Relaxed crystal structures

MgWIr2 (P4/mmm), relaxed in r2SCAN:
{"group": "P4/mmm", "cell": {"a": 2.871, "c": 7.265}, "sites": [["Mg", "1a", 0, 0, 0], ["W", "1b", 0, 0, 0.5], ["Ir", "2h", 0.5, 0.5, 0.2566]]}

MgWIr2 (Fm-3m), relaxed in r2SCAN:
{"group": "Fm-3m", "cell": {"a": 6.233}, "sites": [["Mg", "4a", 0, 0, 0], ["W", "4b", 0.5, 0.5, 0.5], ["Ir", "8c", 0.25, 0.25, 0.25]]}
